Relaxed point defects in CsPd3TlPb4 (P6/mmm)

Each is one defect in a periodic cell, named by the atoms that it adds and removes. Nearby atoms may have rearranged, and its site needn't be the most stable one. Unless it was free, the lattice is the bulk crystal's, which may come from another functional.

One interstitial H atom (CsHPb4Pd3Tl), relaxed in r2SCAN with the lattice free:
10
Lattice="-2.8338 -4.9137 0.1026 -5.6676 0 0 -0.0001 0.2106 -10.0714" pbc="T T T"
Cs -5.669 0.203 -9.935
Pb -2.835 -1.47 -7.507
Pb -5.669 -2.937 -7.261
Pd -5.669 -4.685 -5.175
Tl -2.835 -4.71 -4.91
Pd -4.26 -2.252 -4.808
Pd -1.41 -2.252 -4.808
H -2.835 -1.321 -4.397
Pb -5.669 -3.312 -2.596
Pb -2.835 -1.672 -2.131
